Relaxed structures from a DFT study of interstitial H in amorphous In-Zn oxide (In:Zn = 1:2)

They can include metastable forms and reference structures, such as a clean host or a free molecule. Learned potentials proposed many of the starting structures, and made any amorphous part.

A periodic cell (HIn24O84Zn48, charge -1), relaxed in r2SCAN:
157
Lattice="12.5277 0 0 0 12.5277 0 0 0 12.5277" pbc="T T T"
Zn 10.225 2.425 0.087
In 5.277 1.048 0.314
O 1.962 6.7 0.325
O 10.781 11.815 0.26
O 5.553 3.273 0.536
O 9.178 6.588 0.525
Zn 4.621 7.772 0.493
O 6.617 8.449 0.521
O 7.351 1.082 0.844
O 1.338 12.304 0.774
O 11.525 9.084 0.911
O 9.02 3.79 0.965
In 2.83 2.804 1.245
O 7.991 10.863 1.179
Zn 12.15 0.253 1.421
Zn 5.148 5.102 1.387
In 1.001 9.586 1.72
O 11.077 1.812 1.774
In 7.224 3.109 1.823
O 0.022 5.208 1.914
O 3.09 10.374 1.874
Zn 10.426 10.545 1.859
O 4.014 1.138 2.087
Zn 12.297 3.311 2.08
Zn 8.807 5.611 2.172
Zn 7.659 9.103 2.16
O 3.508 4.522 2.26
O 6.845 5.34 2.348
O 4.22 7.327 2.33
Zn 2.564 12.293 2.292
In 2.169 6.251 2.377
O 1.297 2.165 2.459
In 7.86 0.021 2.569
O 12.272 11.038 2.632
O 9.404 9.374 3.042
O 1.782 8.26 3.124
Zn 3.701 9.014 3.243
O 8.386 2.09 3.326
O 6.045 12.174 3.341
Zn 5.78 6.705 3.409
O 9.726 12.192 3.36
O 5.87 3.012 3.636
O 6.669 8.374 3.605
O 9.85 5.878 3.723
Zn 10.248 7.885 3.834
In 10.385 1.676 3.949
Zn 4.214 4.106 4.049
In 12.002 5.444 4.04
In 4.841 1.226 4.084
O 11.873 3.241 4.149
O 1.625 5.421 4.248
O 1.969 12.452 4.195
In 1.154 1.938 4.539
O 11.937 7.492 4.544
Zn 9.326 10.716 4.56
In 12.518 11.317 4.636
Zn 5.848 10.88 4.727
O 3.308 2.564 4.934
O 4.586 5.832 4.934
O 4.322 9.699 4.949
In 7.605 3.052 5.022
Zn 1.058 8.295 4.974
O 11.808 0.65 5.247
Zn 7.511 8.654 5.27
O 7.636 10.663 5.52
O 7.532 5.047 5.569
O 9.265 7.959 5.61
O 1.247 10.082 5.636
In 2.952 11.273 5.743
O 4.733 12.377 5.7
O 9.587 2.678 5.831
Zn 2.635 5.777 5.815
O 10.817 10.516 5.773
In 9.344 5.917 5.988
O 11.305 5.261 6.148
O 6.446 2.056 6.339
Zn 11.485 3.335 6.404
O 0.849 2.663 6.527
In 5.914 5.967 6.503
O 1.6 7.255 6.602
O 6.525 7.908 6.768
Zn 10.26 8.998 6.881
Zn 10.959 12.13 6.901
In 2.91 2.644 7.029
Zn 4.967 9.126 6.978
Zn 12.407 6.542 7.14
O 2.287 0.449 7.344
Zn 5.462 0.628 7.266
O 2.987 4.742 7.433
O 3.36 10.112 7.533
In 7.737 11.202 7.629
O 9.291 0.053 7.655
Zn 9.257 1.978 7.673
H 6.057 10.265 7.655
Zn 6.227 3.115 7.962
Zn 2.433 8.3 7.971
O 8.882 6.395 8.095
O 11.498 8.123 8.1
O 12.508 11.71 8.099
O 4.526 2.116 8.214
O 8.876 9.56 8.228
In 0.492 1.329 8.304
O 11.183 2.415 8.275
O 6.047 5.021 8.297
O 4.258 7.531 8.26
Zn 7.702 7.965 8.405
In 2.088 11.273 8.674
O 12.239 5.328 8.763
Zn 12.105 9.849 8.834
O 6.502 12.491 8.759
O 7.969 2.865 8.858
Zn 1.552 4.862 8.941
Zn 4.148 5.582 8.886
Zn 8.08 4.884 9.152
O 1.777 2.857 9.322
O 1.41 9.29 9.347
In 10.75 6.752 9.576
Zn 11.225 3.755 9.673
O 2.403 6.311 9.989
Zn 4.817 8.183 9.959
Zn 7.648 1.347 10.106
In 3.764 2.249 10.145
O 6.714 8.381 10.117
Zn 9.31 9.894 10.128
O 3.176 12.237 10.132
Zn 5.164 12.184 10.129
O 9.838 4.962 10.17
O 4.222 4.242 10.345
O 11.1 10.692 10.276
O 0.318 0.86 10.527
Zn 11.036 0.129 10.718
O 5.781 1.463 10.812
O 9.516 8.068 10.82
O 8.062 11.198 10.849
O 7.413 5.264 11.026
O 9.445 1.243 11.149
In 1.59 7.941 11.118
Zn 0.79 2.712 11.155
O 12.125 6.904 11.323
Zn 5.799 4.379 11.414
O 3.833 8.728 11.491
Zn 1.919 0.161 11.576
In 7.662 7.238 11.637
O 11.624 3.528 11.654
Zn 3.067 5.378 11.659
Zn 9.203 4.837 11.934
Zn 11.945 10.333 11.957
O 3.253 1.615 12.059
O 1.337 9.801 12.143
In 6.715 10.259 12.052
O 5.031 11.465 12.051
O 4.884 6.026 12.247
O 1.773 3.959 12.286
Zn 8.844 12.27 12.342
Zn 3.344 10.393 12.433
Zn 0.261 5.367 12.475
Zn 10.703 7.657 12.498

A periodic cell (HIn24O84Zn48, charge -1), relaxed in HSE06:
157
Lattice="12.5277 0 0 0 12.5277 0 0 0 12.5277" pbc="T T T"
Zn 10.238 2.456 0.086
In 5.287 1.076 0.309
O 1.939 6.701 0.33
O 10.781 11.825 0.258
O 5.58 3.28 0.524
O 9.155 6.617 0.524
Zn 4.635 7.803 0.501
O 6.646 8.478 0.509
O 1.33 12.352 0.768
O 7.35 1.083 0.861
O 9.003 3.803 0.943
O 11.504 9.089 0.912
In 2.818 2.793 1.23
O 8.035 10.878 1.259
Zn 12.137 0.252 1.419
Zn 5.139 5.085 1.409
In 0.999 9.601 1.68
O 11.08 1.824 1.779
In 7.23 3.115 1.831
O 3.068 10.375 1.789
O 0.02 5.205 1.928
Zn 10.424 10.544 1.864
O 4.01 1.152 2.057
Zn 12.312 3.307 2.106
Zn 8.803 5.613 2.166
Zn 7.706 9.075 2.183
O 3.498 4.502 2.261
O 4.207 7.334 2.334
Zn 2.567 12.277 2.267
O 6.839 5.315 2.365
In 2.175 6.256 2.368
O 1.319 2.182 2.479
In 7.855 0.05 2.596
O 12.279 11.036 2.625
O 1.748 8.267 3.084
O 9.44 9.364 3.071
Zn 3.668 9.048 3.185
O 8.402 2.111 3.317
Zn 5.762 6.71 3.404
O 6.047 12.204 3.363
O 9.713 12.215 3.379
O 6.698 8.341 3.599
O 5.87 2.972 3.651
O 9.876 5.881 3.704
In 10.397 1.675 3.948
Zn 10.273 7.874 3.869
Zn 4.217 4.082 4.043
In 12.014 5.435 4.046
In 4.799 1.215 4.069
O 11.891 3.228 4.165
O 1.631 5.454 4.235
O 1.996 12.45 4.198
In 1.167 1.916 4.541
Zn 9.335 10.724 4.563
In 12.511 11.314 4.62
O 11.931 7.455 4.652
Zn 5.843 10.91 4.749
O 4.604 5.801 4.936
O 4.319 9.712 4.897
O 3.308 2.556 4.962
In 7.61 2.993 5.03
Zn 1.072 8.281 4.953
O 11.824 0.637 5.226
Zn 7.503 8.659 5.274
O 7.637 10.663 5.514
O 7.582 4.987 5.551
O 9.246 7.936 5.616
O 1.245 10.083 5.582
In 2.959 11.227 5.719
O 4.691 12.392 5.702
O 9.595 2.62 5.822
Zn 2.648 5.784 5.809
O 10.823 10.514 5.774
In 9.361 5.901 5.97
O 11.296 5.217 6.138
O 6.49 2.01 6.374
Zn 11.498 3.297 6.398
In 5.981 5.925 6.448
O 0.87 2.602 6.532
O 1.602 7.246 6.594
O 6.5 7.874 6.738
Zn 10.228 8.997 6.877
Zn 10.963 12.117 6.908
Zn 4.94 9.087 6.979
In 2.907 2.647 7.053
Zn 12.37 6.569 7.086
Zn 5.426 0.623 7.284
O 2.972 4.739 7.431
O 2.336 0.461 7.52
O 3.323 10.096 7.5
H 6.029 10.293 7.559
In 7.718 11.207 7.618
O 9.285 0.03 7.667
Zn 9.268 1.956 7.675
Zn 6.252 3.102 7.96
Zn 2.41 8.268 7.989
O 8.878 6.37 8.06
O 11.467 8.125 8.094
O 12.523 11.706 8.096
O 4.525 2.141 8.235
O 6.047 5.008 8.243
O 8.836 9.566 8.216
In 0.514 1.319 8.331
O 11.206 2.4 8.279
O 4.246 7.56 8.284
Zn 7.694 7.936 8.369
O 12.232 5.348 8.739
In 2.088 11.221 8.7
Zn 4.163 5.613 8.835
Zn 12.091 9.848 8.837
O 6.456 12.443 8.774
O 7.985 2.857 8.867
Zn 1.545 4.899 8.932
Zn 8.092 4.885 9.146
O 1.801 2.888 9.343
O 1.376 9.253 9.341
In 10.764 6.752 9.572
Zn 11.226 3.774 9.655
O 2.387 6.333 9.995
Zn 4.827 8.209 9.982
Zn 7.634 1.344 10.107
O 6.721 8.329 10.064
Zn 9.278 9.899 10.114
In 3.81 2.385 10.161
O 9.846 4.978 10.168
Zn 5.116 12.177 10.173
O 4.268 4.339 10.34
O 11.071 10.705 10.261
O 3.153 11.812 10.352
O 0.312 0.88 10.513
Zn 11.025 0.136 10.698
O 5.757 1.47 10.798
O 9.534 8.074 10.802
O 8.061 11.184 10.915
O 7.423 5.322 11.005
Zn 0.804 2.745 11.142
In 1.568 7.94 11.123
O 9.445 1.256 11.151
O 12.118 6.898 11.324
Zn 5.823 4.456 11.446
O 3.827 8.73 11.504
Zn 1.882 0.201 11.555
O 11.642 3.544 11.644
In 7.682 7.292 11.608
Zn 3.072 5.424 11.661
Zn 9.182 4.881 11.929
Zn 11.901 10.328 11.946
O 3.253 1.622 11.995
O 1.281 9.789 12.119
O 5.088 11.522 12.13
In 6.737 10.341 12.188
O 1.806 3.964 12.29
O 4.879 6.041 12.296
Zn 3.299 10.467 12.272
Zn 8.865 12.299 12.358
Zn 0.268 5.364 12.487
Zn 10.702 7.657 12.491

A periodic cell (HIn24O84Zn48, charge -1), relaxed in r2SCAN:
157
Lattice="12.5277 0 0 0 12.5277 0 0 0 12.5277" pbc="T T T"
Zn 3.306 10.372 0.013
Zn 10.293 2.445 0.129
In 5.26 1.04 0.342
O 1.949 6.647 0.282
O 6.639 8.536 0.335
Zn 4.674 7.792 0.36
O 10.815 11.729 0.408
O 5.536 3.276 0.491
O 9.201 6.606 0.482
O 7.342 1.218 0.788
O 1.308 12.38 0.79
O 11.554 9.064 0.932
O 9.083 3.841 0.991
O 7.976 10.931 1.001
In 2.84 2.828 1.184
Zn 5.139 5.115 1.347
Zn 12.128 0.249 1.481
O 11.088 1.822 1.819
In 7.247 3.174 1.789
In 0.952 9.586 1.782
O 0.017 5.238 1.916
Zn 10.479 10.493 1.91
Zn 7.648 9.18 1.984
O 2.981 10.402 1.975
O 3.983 1.191 2.105
Zn 12.28 3.341 2.101
Zn 8.841 5.647 2.137
O 3.515 4.533 2.237
O 4.197 7.353 2.214
O 6.849 5.428 2.276
In 2.158 6.224 2.344
Zn 2.534 12.351 2.308
In 7.917 0.076 2.422
O 1.318 2.261 2.448
O 12.271 11.023 2.769
O 9.363 9.362 3.015
O 1.718 8.192 3.148
Zn 3.626 8.962 3.191
O 6.083 12.204 3.165
O 8.424 2.132 3.314
Zn 5.763 6.79 3.306
O 6.576 8.539 3.449
O 9.699 12.21 3.365
O 5.928 3.072 3.597
O 9.886 5.956 3.69
Zn 10.297 7.941 3.875
In 4.936 1.271 4.029
In 10.386 1.661 4
Zn 4.272 4.149 4.013
In 12.01 5.473 4.045
O 1.92 0.008 4.218
O 11.864 3.235 4.183
O 1.619 5.373 4.232
Zn 5.714 10.804 4.381
In 1.248 2.068 4.516
Zn 9.379 10.708 4.514
O 11.932 7.515 4.739
In 0.017 11.393 4.771
O 3.398 2.601 4.908
O 4.606 5.899 4.871
O 4.243 9.664 4.883
In 7.646 3.066 5.023
Zn 1.099 8.356 5.04
Zn 7.441 8.571 5.122
O 7.539 10.621 5.269
O 11.71 0.66 5.403
O 7.544 5.092 5.469
O 9.199 8.019 5.591
O 4.853 12.378 5.565
O 1.318 10.14 5.716
In 3.019 11.398 5.73
Zn 2.627 5.713 5.801
O 9.556 2.596 5.933
O 10.736 10.584 5.859
In 9.346 5.954 5.952
O 11.273 5.227 6.115
H 7.49 10.999 6.161
O 6.443 2.06 6.295
Zn 11.527 3.313 6.387
O 0.952 2.72 6.505
In 5.935 5.977 6.451
O 1.614 7.203 6.611
O 6.404 8.008 6.654
Zn 4.64 8.915 6.769
In 3.058 2.567 7.005
Zn 12.316 6.628 7.005
Zn 10.061 9.095 6.952
Zn 10.879 12.164 7.01
Zn 5.809 0.419 7.168
O 2.307 0.455 7.26
O 3.109 4.7 7.401
O 3.734 10.424 7.516
Zn 9.338 2.007 7.827
Zn 6.243 3.03 7.978
O 8.87 6.404 8.005
O 11.413 8.189 8.048
O 0.044 11.697 8.088
O 4.643 1.883 8.204
O 6.1 4.966 8.21
O 4.248 7.566 8.238
O 8.644 9.688 8.232
In 0.576 1.334 8.253
O 11.285 2.497 8.267
Zn 2.317 7.796 8.297
Zn 7.649 7.953 8.291
O 9.639 0.131 8.389
In 2.14 11.174 8.556
In 7.505 11.485 8.639
O 12.304 5.397 8.69
Zn 1.602 4.812 8.818
Zn 12.156 9.848 8.807
O 7.957 2.861 8.949
Zn 4.276 5.623 8.879
Zn 8.056 4.947 9.143
O 1.839 2.845 9.28
O 1.453 9.236 9.302
In 10.813 6.778 9.545
Zn 11.302 3.852 9.635
Zn 4.932 8.622 9.809
O 2.378 6.357 9.872
O 6.662 7.763 9.909
O 5.814 10.425 9.852
Zn 10.839 0.207 10.059
In 3.795 2.188 10.095
O 9.862 5.008 10.102
Zn 9.443 9.794 10.069
O 2.946 12.306 10.09
O 4.246 4.207 10.268
O 11.151 10.695 10.259
Zn 4.821 11.977 10.289
O 0.176 0.937 10.453
Zn 7.707 1.709 10.53
O 5.831 1.19 10.724
O 8.227 11.234 10.707
O 9.546 8.037 10.79
Zn 0.752 2.727 11.1
O 7.485 5.115 11.08
O 9.488 1.309 11.241
In 1.626 7.986 11.18
O 12.157 6.943 11.292
Zn 5.786 4.411 11.38
O 3.78 8.765 11.449
Zn 1.759 0.217 11.553
Zn 3.056 5.375 11.568
In 7.673 7.172 11.579
O 11.628 3.648 11.665
Zn 9.317 4.833 11.912
In 6.641 10.397 11.867
O 3.274 1.609 12.019
Zn 11.974 10.44 11.968
O 1.78 3.954 12.212
O 4.85 6.003 12.201
O 1.326 9.841 12.191
Zn 9.073 12.163 12.24
O 4.906 11.513 12.336
Zn 0.249 5.36 12.444
Zn 10.73 7.677 12.473

A periodic cell (HIn24O84Zn48, charge -1), relaxed in HSE06:
157
Lattice="12.5277 0 0 0 12.5277 0 0 0 12.5277" pbc="T T T"
Zn 3.309 10.379 0.021
Zn 10.292 2.451 0.126
In 5.257 1.063 0.328
O 1.951 6.647 0.298
O 6.654 8.544 0.317
Zn 4.697 7.782 0.373
O 10.813 11.712 0.414
O 5.56 3.281 0.479
O 9.192 6.616 0.478
O 7.314 1.22 0.815
O 1.309 12.407 0.777
O 11.561 9.057 0.947
O 9.061 3.837 0.961
O 7.957 10.943 1.007
In 2.826 2.822 1.185
Zn 5.134 5.087 1.349
Zn 12.121 0.241 1.468
O 11.096 1.825 1.815
In 7.246 3.166 1.793
In 0.954 9.582 1.784
O 0.02 5.231 1.929
Zn 10.493 10.488 1.921
Zn 7.653 9.183 1.986
O 2.967 10.406 1.974
O 3.981 1.192 2.086
Zn 12.294 3.333 2.123
Zn 8.837 5.632 2.124
O 3.508 4.517 2.238
O 4.196 7.352 2.228
O 6.844 5.395 2.283
In 2.171 6.226 2.348
Zn 2.519 12.355 2.303
In 7.904 0.08 2.424
O 1.333 2.259 2.468
O 12.284 11.021 2.766
O 9.371 9.369 3.023
O 1.714 8.194 3.137
Zn 3.621 8.972 3.19
O 6.095 12.218 3.203
O 8.435 2.145 3.306
Zn 5.763 6.774 3.3
O 6.606 8.498 3.44
O 9.678 12.224 3.365
O 5.928 3.04 3.606
O 9.901 5.954 3.67
Zn 10.293 7.93 3.876
In 4.908 1.264 4.007
In 10.388 1.66 3.989
Zn 4.277 4.133 4.012
In 12.018 5.475 4.045
O 1.923 0.009 4.223
O 11.871 3.227 4.185
O 1.621 5.407 4.23
Zn 5.715 10.847 4.443
In 1.246 2.048 4.525
Zn 9.378 10.719 4.514
O 11.929 7.503 4.753
In 0.015 11.391 4.759
O 3.393 2.593 4.916
O 4.621 5.871 4.885
O 4.248 9.678 4.88
In 7.652 3.029 5.02
Zn 1.097 8.346 5.035
Zn 7.439 8.571 5.123
O 7.543 10.614 5.293
O 11.715 0.648 5.372
O 7.575 5.053 5.434
O 9.196 8.003 5.586
O 4.821 12.404 5.566
O 1.315 10.145 5.678
In 3.005 11.399 5.735
Zn 2.635 5.727 5.805
O 9.563 2.565 5.915
In 9.352 5.944 5.926
O 10.738 10.581 5.855
O 11.267 5.217 6.102
H 7.526 10.948 6.197
O 6.494 2.05 6.332
Zn 11.525 3.299 6.372
In 5.995 5.952 6.415
O 0.955 2.696 6.501
O 1.611 7.207 6.621
O 6.382 7.984 6.633
Zn 4.617 8.898 6.765
Zn 10.055 9.085 6.944
In 3.05 2.565 7.002
Zn 12.3 6.636 6.99
Zn 10.898 12.158 7.006
Zn 5.798 0.427 7.167
O 2.308 0.46 7.279
O 3.083 4.69 7.401
O 3.702 10.418 7.5
Zn 9.336 1.994 7.815
O 8.809 6.377 7.944
Zn 6.248 3.032 7.991
O 11.399 8.191 8.065
O 0.06 11.702 8.093
O 4.627 1.906 8.208
O 6.078 4.966 8.174
O 8.628 9.683 8.22
In 0.584 1.341 8.265
O 11.294 2.497 8.259
O 4.234 7.585 8.261
Zn 2.304 7.799 8.313
Zn 7.636 7.939 8.271
O 9.653 0.129 8.38
In 2.145 11.18 8.566
O 12.303 5.415 8.686
In 7.474 11.454 8.66
Zn 1.598 4.822 8.816
Zn 4.273 5.627 8.844
Zn 12.17 9.851 8.818
O 7.971 2.871 8.954
Zn 8.064 4.957 9.128
O 1.834 2.852 9.293
O 1.457 9.246 9.322
Zn 11.281 3.869 9.612
In 10.871 6.793 9.582
Zn 4.932 8.627 9.829
O 2.36 6.367 9.888
O 6.677 7.797 9.911
O 5.797 10.44 9.874
Zn 10.839 0.205 10.047
Zn 9.444 9.79 10.045
In 3.796 2.227 10.094
O 9.869 5.054 10.089
O 2.941 12.28 10.103
O 4.254 4.23 10.259
O 11.149 10.69 10.263
Zn 4.82 12.006 10.308
O 0.174 0.948 10.443
Zn 7.718 1.705 10.518
O 5.83 1.21 10.721
O 8.215 11.206 10.711
O 9.571 8.04 10.787
Zn 0.741 2.746 11.094
O 7.483 5.158 11.055
In 1.645 7.989 11.203
O 9.481 1.286 11.256
O 12.175 6.953 11.316
Zn 5.791 4.442 11.381
Zn 1.754 0.241 11.538
O 3.784 8.765 11.478
O 11.617 3.654 11.645
Zn 3.053 5.378 11.566
In 7.698 7.201 11.557
Zn 9.299 4.857 11.897
In 6.628 10.408 11.878
O 3.281 1.634 12.003
Zn 11.968 10.426 11.974
O 1.78 3.951 12.224
O 4.837 5.996 12.22
O 1.321 9.83 12.207
Zn 9.076 12.133 12.236
O 4.912 11.532 12.349
Zn 0.264 5.361 12.464
Zn 10.733 7.676 12.487
